Relaxed structures: amorphous As29Ge27Si12Te32

A learned potential made each cell by melting and quenching, and DFT then relaxed it at 0 K.

A cell of the glass, with its volume free (As28Ge26Si12Te31), relaxed in r2SCAN+rVV10:
97
Lattice="14.022 0 0 0 14.022 0 0 0 14.022" pbc="T T T"
Te 2.951 7.116 0.611
Ge 7.47 13.943 0.653
As 3.686 0.698 0.953
Te 9.894 0.745 1.135
Te 7.483 5.883 1.188
Ge 9.844 7.381 1.479
Ge 9.279 3.497 1.599
As 8.347 9.405 1.693
As 9.921 11.297 1.706
Te 4.829 3.695 1.825
Te 11.869 4.547 1.781
Ge 2.245 4.781 1.828
Ge 4.056 12.317 1.793
As 12.539 8.429 1.936
Te 13.38 12.712 2.45
Si 11.948 10.635 2.734
Te 6.485 12.878 2.784
Ge 2.685 1.078 3.209
As 0.359 7.25 3.186
Te 0.324 2.192 3.334
Si 7.026 6.69 3.499
Te 4.733 7.702 3.48
Te 1.613 9.447 3.879
Ge 4.481 2.532 4.177
Te 8.541 2.822 4.249
Te 8.651 8.51 4.2
As 2.895 12.831 4.234
Ge 10.359 13.539 4.782
Ge 0.536 12.511 4.851
Ge 7.202 4.886 5.05
Te 11.153 10.919 5.149
Ge 0.043 0.783 5.521
As 5.833 0.848 5.464
Ge 13.483 6.783 5.451
As 5.774 10.757 5.473
Te 12.453 4.353 5.629
As 4.855 4.397 5.842
As 5.152 8.39 5.972
Ge 2.694 8.691 6.189
Si 3.809 13.782 6.215
As 11.807 0.734 6.504
Ge 13.567 10.808 6.481
As 1.463 6.66 6.84
Te 8.673 13.321 7.005
Si 5.891 2.643 7.063
Ge 8.529 5.225 7.1
Te 11.617 7.87 7.146
Si 4.417 11.761 7.177
Si 10.945 5.404 7.342
As 7.556 10.892 7.277
Te 1.984 1.051 7.404
As 2.403 10.621 7.718
As 7.998 3.047 8.168
Te 12.622 12.871 8.19
Te 7.969 7.304 8.608
Ge 0.054 7.845 8.708
As 3.939 6.258 8.783
As 6.051 12.158 8.852
Te 0.815 3.762 8.996
Te 4.667 2.22 9.336
Ge 10.149 13.093 9.443
Te 11.517 2.333 9.73
As 11.151 4.948 9.695
Si 3.17 4.271 9.849
Si 6.127 6.084 9.81
Ge 3.207 9.797 9.919
As 9.601 10.616 9.912
Ge 13.443 5.775 10.036
As 6.772 3.798 10.225
Ge 0.005 1.449 10.274
Te 12.13 9.757 10.311
As 2.531 7.469 10.434
As 5.55 10.369 10.434
Te 1.448 11.423 11.089
As 7.956 0.703 11.306
As 3.221 13.353 11.398
Te 6.172 7.192 12.058
As 3.561 4.215 12.173
As 8.636 10.607 12.213
Si 5.067 11.939 12.164
Si 3.753 6.564 12.342
Ge 10.229 1.281 12.379
As 13.801 5.84 12.512
Ge 7.369 12.714 12.534
Te 9.319 3.826 12.562
Te 10.235 7.321 12.744
Si 11.87 9.258 12.789
Te 12.284 12.845 12.848
Te 0.175 1.862 13.087
Te 6.375 1.824 13.157
Ge 11.598 5.044 13.284
Ge 1.418 4.183 13.462
Si 10.589 11.07 13.461
Ge 1.937 13.853 13.548
Ge 0.426 11.642 13.923
As 13.905 8.989 13.959
Te 4.493 10.35 13.976

A cell of the glass, with its volume free (As30Ge28Si12Te33), relaxed in r2SCAN+rVV10:
103
Lattice="14.3326 0 0 0 14.3326 0 0 0 14.3326" pbc="T T T"
Ge 2.259 8.164 0.037
Te 11.208 10.761 0.379
Ge 0.986 4.046 0.64
Ge 5.879 10.853 0.616
Si 9.185 7.361 0.836
Te 5.113 13.361 1.163
As 12.843 3.676 1.29
As 6.887 6.647 1.391
Te 10.033 0.164 1.632
Te 2.155 1.213 1.701
Ge 12.524 1.235 1.721
Te 14.039 7.771 1.742
As 6.027 2.671 1.94
Te 4.014 9.551 1.933
Te 8.17 10.661 1.868
Ge 2.801 12.033 1.956
As 9.395 3.857 2.094
Te 2.544 5.319 2.516
Si 7.252 4.622 2.668
As 10.559 7.573 2.705
Ge 3.729 3.021 2.813
Ge 7.021 13.35 3.12
Si 9.184 1.829 3.348
As 6.646 8.169 3.372
Te 13.966 11.717 3.356
Si 10.479 5.338 3.574
Te 12.891 4.509 3.759
Si 13.98 9.216 3.848
As 6.883 1.438 3.895
Ge 12.487 0.667 4.187
As 11.62 12.685 4.243
As 8.897 8.033 4.48
Te 3.064 12.396 4.648
Ge 10.399 10.09 4.739
Te 1.776 8.268 4.842
Si 7.22 5.113 4.984
As 5.459 6.698 5.023
Te 5.798 11.99 5.05
As 10.671 1.997 5.23
As 12.247 8.37 5.218
Te 3.595 2.068 5.406
As 9.385 5.9 5.642
Te 0.256 0.618 5.659
Ge 1.1 3.152 5.949
Ge 2.684 10.185 6.443
As 7.059 3.272 6.497
As 9.754 0.307 6.795
Ge 11.647 12.853 6.831
Te 6.357 8.292 6.965
Si 4.828 3.403 7.228
Te 9.625 10.903 7.24
Si 13.179 8.981 7.261
Te 0.204 11.08 7.292
As 3.505 5.412 7.505
As 11.989 3.329 8.12
Te 2.66 13.316 8.16
As 8.075 4.455 8.426
Te 0.005 7.062 8.428
As 1.458 2.745 8.525
Si 10.435 1.584 8.727
Ge 11.326 9.502 8.666
Ge 5.042 6.941 8.754
Te 6.769 13.288 8.96
As 13.345 14.206 9.022
As 10.289 7.344 9.083
As 5.052 1.964 9.157
Ge 4.584 11.509 9.154
Si 13.663 2.181 9.401
Si 2.913 1.099 9.502
As 2.342 4.792 9.612
As 8.408 2.396 9.734
Ge 6.324 5.283 9.998
Ge 12.382 6.724 10.177
Ge 0.563 10.498 10.237
Ge 8.816 11.86 10.221
Te 3.314 8.242 10.294
Te 7.375 9.43 10.271
Ge 0.88 13.069 10.268
As 11.251 14.269 10.334
Ge 11.845 4.357 10.361
Ge 4.424 3.819 10.656
Te 12.219 10.72 10.78
Ge 9.632 3.788 11.287
Ge 9.443 8.069 11.345
As 5.913 13.934 11.448
As 2.483 0.137 11.615
As 13.473 3.013 11.633
As 4.15 12.165 11.628
Te 7.955 5.753 12.021
Si 11.945 1.274 12.201
Ge 5.919 10.503 12.428
Ge 12.715 7.276 12.597
Te 4.663 7.968 12.683
Te 7.951 12.767 12.69
Te 0.675 5.993 12.944
Te 4.463 3.19 13.15
Te 9.859 2.173 13.305
Te 1.024 10.451 13.3
Ge 1.928 2.14 13.452
Te 13.309 14.203 13.878
Te 10.939 5.839 13.955
Ge 13.18 9.245 14.013
As 9.013 9.431 13.98

A cell of the glass, with its volume free (As28Ge26Si12Te31), relaxed in r2SCAN+rVV10:
97
Lattice="13.9439 0 0 0 13.9439 0 0 0 13.9439" pbc="T T T"
Si 12.871 0.621 0.169
Ge 5.614 11.995 0.355
Te 7.296 8.089 0.578
Te 3.959 7.971 0.67
Te 12.761 10.409 0.784
Te 4.502 0.661 0.854
Si 6.794 1.838 0.911
Te 2.512 4.473 0.907
Te 8.243 12.296 0.991
As 6.411 4.178 1.083
As 12.495 4.472 1.408
As 0.869 1.042 1.5
Ge 8.974 4.279 1.459
As 1.657 6.872 1.597
As 11.188 0.373 1.869
Si 0.555 3.321 2.031
Si 10.879 2.769 2.202
Te 10.793 7.924 2.265
Te 2.167 11.924 2.397
Si 6.429 11.401 2.551
Si 7.382 9.322 2.738
Ge 4.151 8.303 3.237
Ge 13.264 0.395 3.301
Te 7.459 1.2 3.332
As 9.129 6.015 3.29
Ge 4.778 1.454 3.451
As 9.615 9.936 3.466
As 13.022 5.645 3.575
Te 4.7 4.06 4.012
As 2.345 6.816 4.014
As 0.877 8.845 4.156
As 2.953 10.21 4.234
As 0.289 12.227 4.222
As 0.641 3.862 4.371
As 6.302 8.096 4.415
Si 10.953 5.028 4.542
As 10.633 2.706 4.565
As 5.776 12.176 4.734
As 2.748 1.145 4.862
Si 12.958 2.203 4.859
Ge 7.149 3.75 5.184
As 8.058 12.687 5.659
Ge 9.578 9.117 5.814
As 2.13 12.891 5.796
As 5.665 9.949 5.967
Si 0.388 8.825 6.526
Si 3.88 1.855 6.847
Te 11.922 10.038 6.796
Te 11.085 5.627 6.975
Te 6.573 5.983 7.036
As 7.945 10.599 6.965
Ge 13.265 1.464 7.114
As 6.22 2.154 7.07
Te 3.096 4.223 7.122
Ge 8.964 7.069 7.147
Te 11.008 0.193 7.488
Te 0.506 6.503 7.507
Ge 3.217 7.283 7.612
Ge 7.025 13.858 7.614
Si 1.062 13.851 7.719
Te 2.147 9.828 8.036
Te 4.915 12.415 8.238
As 2.828 1.039 8.848
As 13.34 3.302 8.774
Si 1.76 3.21 9.029
Ge 6.277 4.017 9.009
As 0.049 12.09 9.05
Ge 8.784 11.288 9.356
Te 8.938 3.573 9.46
Ge 11.117 9.827 9.526
Te 9.333 7.756 9.625
As 8.49 13.912 9.568
Ge 12.139 13.539 9.744
Ge 13.557 8.037 9.839
Ge 3.286 6.419 10.13
Ge 13.162 1.675 10.6
Te 12.207 5.916 10.727
Te 6.987 10.176 10.932
Ge 5.411 12.282 10.889
As 2.374 4.29 11.008
Te 4.89 2.33 11.229
Te 5.763 6.508 11.202
Ge 6.786 0.455 11.339
Ge 1.021 12.426 11.314
Te 1.672 7.804 11.745
Te 10.772 12.525 11.727
Te 1.464 1.015 11.776
Ge 8.401 3.439 11.974
Te 3.203 11.194 12.007
Ge 0.433 5.334 12.381
Ge 6.199 4.271 12.502
Te 11.927 2.523 12.713
Te 12.19 8.211 12.723
Ge 13.06 12.364 13.028
As 8.385 1.163 13.164
Te 9.725 5.35 13.167
Ge 9.842 9.395 13.915

A cell of the glass, with its volume free (As30Ge28Si12Te33), relaxed in r2SCAN+rVV10:
103
Lattice="14.4338 0 0 0 14.4338 0 0 0 14.4338" pbc="T T T"
Te 7.098 7.856 0.065
Ge 8.434 3.415 0.214
Si 0.028 4.297 0.194
Te 9.396 11.867 0.499
Ge 12.455 0.456 0.596
Te 8.654 0.824 0.589
Ge 4.889 9.086 0.805
Ge 10.445 7.631 0.876
As 4.656 4.57 1.01
As 0.176 6.43 1.335
Ge 0.414 0.711 1.379
Si 6.319 6.122 1.759
As 1.156 3.042 1.938
Te 1.304 11.351 1.933
Ge 10.415 9.92 1.998
Ge 11.258 13.089 1.971
Te 8.092 4.516 2.537
Ge 7.106 11.068 2.492
Te 4.593 14.381 2.488
As 12.488 11.063 2.665
Te 11.773 2.543 3.146
As 8.408 0.813 3.208
Ge 5.072 9.605 3.216
Si 1.035 13.618 3.192
Si 13.494 6.054 3.391
Te 10.979 6.657 3.406
Ge 6.805 13.379 3.443
Si 13.981 3.72 3.587
As 6.31 7.491 3.716
As 3.702 3.028 3.811
Te 2.819 5.548 3.757
Ge 2.563 9.621 3.84
As 10.101 13.602 4.054
Te 8.826 9.977 4.194
Si 3.043 13.746 4.395
Ge 11.927 0.579 4.888
Ge 11.492 10.989 4.928
As 5.934 2.906 4.965
As 14.172 14.049 5.197
Ge 4.802 6.362 5.27
Te 14.221 7.499 5.328
Ge 11.732 8.503 5.305
Te 2.969 11.543 5.623
Si 2.619 2.645 5.892
Te 0.124 3.143 5.969
Te 6.6 13.148 6.017
Te 9.515 4.099 6.263
Te 13.627 11.816 6.401
As 3.023 0.419 6.533
Ge 5.442 1.017 6.586
As 9.183 1.55 6.703
As 5.659 4.585 6.754
Te 4.068 8.368 6.764
As 11.576 1.504 7.2
As 7.94 7.573 7.248
Ge 10.373 8.065 7.393
As 9.926 12.119 7.379
As 2.051 5.771 7.595
As 3.523 3.802 7.765
Te 6.819 9.698 8.341
As 11.676 6.348 8.528
Si 9.804 4.887 8.711
Te 11.641 13.656 8.685
Ge 10.41 10.116 8.782
As 3.825 6.853 8.944
Te 1.439 10.073 8.852
Te 6.057 1.65 9.086
Ge 8.703 1.695 9.12
As 8.13 12.654 9.076
As 7.805 6.075 9.194
Te 0.327 4.801 9.304
Te 2.532 1.278 10.03
As 0.81 13.758 10.031
As 8.47 10.459 10.246
As 10.065 3.23 10.276
Ge 2.268 8.108 10.372
Te 4.619 12.401 10.354
As 9.561 14.195 10.353
Te 12.305 9.849 10.544
Si 2.174 11.851 10.534
Ge 11.407 7.38 10.752
Ge 0.702 6.352 11.344
Te 8.813 7.296 11.263
Te 13.455 2.148 11.533
Te 5.228 5.296 11.749
Ge 5.473 10.215 11.697
Si 3.239 9.274 12.204
Si 0.079 14.376 12.196
Ge 12.864 6.174 12.409
As 1.45 10.804 12.52
Ge 3.144 2.064 12.568
Te 5.66 1.167 12.904
As 1.697 4.593 12.87
Te 12.704 12.977 13.165
Ge 6.132 3.633 13.642
Te 10.627 4.539 13.65
Si 3.622 5.79 13.668
As 1.858 0.196 13.796
Ge 12.585 2.797 13.919
Te 5.262 11.499 14.089
As 2.911 8.009 14.203
Ge 2.621 12.224 14.161
Te 13.073 8.05 14.365

A cell of the glass, with its volume free (As28Ge26Si12Te31), relaxed in r2SCAN+rVV10:
97
Lattice="14.093 0 0 0 14.093 0 0 0 14.093" pbc="T T T"
Ge 7.911 1 0.011
Si 11.54 4.095 0.115
Te 7.132 7.256 0.245
Ge 1.85 5.605 0.3
Ge 2.239 1.728 0.441
Ge 10.219 10.172 0.667
As 6.099 2.439 0.816
As 9.282 4.198 0.884
Ge 12.179 13.139 0.875
Te 4.163 5.138 1.425
Te 12.84 10.532 1.421
As 13.423 3.803 1.577
As 9.478 0.581 1.823
Si 8.827 6.282 1.873
As 6.396 10.705 1.895
As 0.116 6.088 2.011
Ge 2.542 11.088 1.953
Te 10.818 7.84 2.092
Te 3.212 8.565 2.209
As 4.628 12.419 2.165
Ge 9.714 2.862 2.863
As 5.731 1.356 3.044
Te 2.112 1.889 3.116
Si 7.758 0.13 3.323
As 5.545 8.859 3.304
Te 12.776 0.167 3.379
Ge 12.118 2.789 3.532
Si 3.093 4.233 3.497
Si 7.499 11.94 3.62
Te 9.906 11.2 3.816
As 7.984 6.222 4.087
Te 1.161 11.814 4.08
As 1.089 5.271 4.19
Ge 6.367 3.083 4.742
Ge 9.93 7.836 4.81
As 8.67 3.977 4.852
As 4.762 4.947 5.036
Te 11.935 5.981 5.047
Ge 10.863 13.329 5.052
As 9.011 0.819 5.2
As 1.66 7.504 5.15
Ge 4.765 9.937 5.366
As 4.596 13.766 5.481
As 6.245 11.882 5.66
Ge 2.628 10.993 6.007
Te 12.62 2.397 6.108
Si 13.758 7.156 6.441
As 1.216 0.077 6.733
Ge 1.559 3.95 6.816
Te 5.91 1.602 6.984
Si 3.219 7.073 6.994
As 5.363 8.209 6.998
Te 12.845 9.423 6.973
Si 8.044 0.063 7.223
As 3.876 4.813 7.371
As 3.291 12.923 7.423
Ge 11.684 4.559 7.451
Ge 11.243 13.109 7.564
Ge 1.175 10.016 7.756
Te 9.587 11.059 7.911
Ge 7.115 12.046 8.089
Ge 1.499 1.956 8.366
Si 13.65 13.38 8.362
As 9.859 0.963 8.497
Te 0.069 5.6 8.456
Te 9.73 7.069 8.693
As 4.377 9.576 8.843
Te 8.918 4.314 8.899
As 2.305 8.153 8.963
As 1 11.826 9.465
Te 13.308 1.477 9.622
Te 3.222 1.446 10.283
Ge 11.405 10.274 10.327
Te 5.807 6.14 10.4
Si 9.363 0.029 10.627
Si 5.338 8.611 10.79
Te 6.873 13.604 10.884
Te 7.531 9.921 10.986
Ge 9.063 7.856 11.147
Te 13.955 10.195 11.122
Te 2.959 3.981 11.335
Ge 9.276 4.139 11.509
Te 11.236 12.702 11.512
Te 11.678 5.16 11.897
Ge 7.757 6.037 12.106
Ge 9.366 1.772 12.282
Te 3.664 11.556 12.335
Te 2.044 7.506 12.617
Te 11.122 8.662 12.594
Ge 4.411 8.901 13.055
As 1.092 3.537 13.181
Te 11.739 1.726 13.356
As 7.261 12.824 13.396
As 4.45 1.251 13.478
Te 0.661 13.795 13.693
Ge 1.228 11.113 13.83
Si 4.926 13.057 13.986

A cell of the glass, with its volume free (As30Ge28Si12Te33), relaxed in r2SCAN+rVV10:
103
Lattice="14.2566 0 0 0 14.2566 0 0 0 14.2566" pbc="T T T"
Te 4.805 3.897 0.014
As 1.607 7.164 0.054
As 10.741 11.402 0.24
Te 6.672 11.517 0.268
Ge 1.509 13.835 0.459
Ge 11.832 13.751 0.559
As 12.235 3.171 0.95
As 1.782 4.981 1.271
Ge 8.545 9.06 1.341
As 1.066 11.572 1.289
Te 8.447 3.806 1.522
As 7.009 7.054 1.694
Te 10.859 7.385 1.655
Te 4.66 8.128 1.812
Te 1.151 1.564 2.126
Si 6.022 3.435 2.211
Ge 4.952 10.712 2.156
Te 9.23 0.178 2.315
Ge 13.192 8.59 2.438
As 11.83 10.839 2.383
Ge 11.808 5.003 2.682
Te 5.565 0.955 2.776
As 12.918 13.014 2.804
Si 2.75 11.452 2.927
Te 0.145 5.544 3.256
Ge 3.087 1.124 3.895
Si 10.812 13.378 3.985
Ge 6.993 6.468 4.122
As 10.059 11.088 4.071
Te 2.259 9.327 4.193
Te 6.413 11.445 4.21
Ge 9.996 3.729 4.252
Te 12.418 2.147 4.437
As 5.773 4.301 4.395
As 3.471 5.222 4.4
Ge 7.647 0.111 4.543
As 2.548 13.066 4.651
Te 12.843 8.283 5.235
Ge 2.49 3.149 5.42
Te 9.209 6.062 5.607
Te 5.818 8.197 5.683
Si 4.553 12.387 5.726
Ge 11.667 10.547 5.825
Ge 11.05 0.361 6.143
Te 8.848 2.012 6.147
Ge 0.073 2.808 6.069
Te 13.616 12.261 6.283
Ge 0.737 9.685 6.422
Ge 4.289 6.283 6.517
Te 5.381 0.11 7.108
Te 13.419 4.948 7.344
Te 3.887 10.841 7.635
As 5.383 4.445 7.718
Te 7.973 10.867 7.738
Ge 9.404 13.238 7.792
Te 0.803 1.151 7.938
As 3.016 2.886 7.852
Ge 8.107 4.983 7.935
Ge 10.464 10.224 7.938
Te 2.405 7.316 7.968
Ge 1.562 4.891 8.591
As 7.336 7.204 8.869
Te 11.236 7.965 8.882
Ge 10.834 4.59 8.962
Ge 13.759 12.728 9.009
Ge 4.542 12.893 9.157
Te 11.248 1.932 9.47
Te 11.153 12.105 9.649
Ge 8.884 0.617 9.697
Te 6.781 2.261 9.739
Te 0.638 10.382 9.988
As 4.708 4.65 10.082
Si 9.099 7.903 10.244
As 6.542 12.827 10.643
As 2.578 13.444 10.578
Si 6.468 6.06 10.759
Si 0.983 5.212 10.93
As 6.027 9.429 10.899
As 13.499 6.798 11.235
As 8.447 9.949 11.321
As 8.257 4.631 11.422
Ge 11.589 5.193 11.408
Si 5.886 0.682 11.505
As 3.567 1.14 11.847
Te 0.353 2.967 11.888
Te 2.885 6.394 12.099
Ge 11.66 1.618 12.195
As 9.59 6.601 12.184
Si 5.534 11.33 12.224
Si 0.11 11.003 12.366
Te 9.327 14.233 12.367
Si 3.358 12.153 12.468
As 5.992 7.586 12.589
Te 13.859 13.523 12.826
Te 12.183 9.841 12.997
Si 8.209 8.405 13.187
As 10.802 3.688 13.264
Ge 7.315 3.489 13.419
As 7.163 1.023 13.482
As 13.547 6.622 13.647
As 2.077 10.419 13.579
As 3.786 13.997 13.904
Ge 14.114 4.275 14.119
